Relaxed structures: bilayer Sb4Te3Se3

The layers stand free in vacuum.

One layer alone (4 Sb, 3 Se and 3 Te atoms), relaxed in r2SCAN+rVV10:
10
Lattice="4.1528 0 0 0 7.1831 0 0 0 32.4" pbc="T T F"
Te 2.076 1.214 17.672
Se 0 4.782 17.951
Sb 0 2.441 19.386
Sb 2.076 5.952 19.459
Se 0 7.17 21.238
Se 2.076 3.604 21.256
Sb 0 4.796 23.049
Sb 2.076 1.191 23.069
Te 0 2.389 24.809
Te 2.076 5.988 24.811
